Relaxed surfaces of YRh2Sr (Pmmn)

Miller indices refer to the conventional cell with roughly a = 4.1 Å, b = 4.3 Å, c = 10.6 Å. A slab's termination, or an adsorbate's site, needn't be the most stable one. Unless it was free, the lattice is the bulk crystal's, which may come from another functional.

A (001) slab (4 Rh, 2 Sr and 2 Y atoms), relaxed in PBEsol:
8
Lattice="4.1905 0 0 0 4.302 0 0 0 23.4897" pbc="T T F"
Sr 1.048 3.226 7.658
Rh 3.143 1.075 8.808
Rh 3.143 3.226 10.014
Y 1.048 1.075 10.689
Y 3.143 3.226 12.801
Rh 1.048 1.075 13.475
Rh 1.048 3.226 14.681
Sr 3.143 1.075 15.832
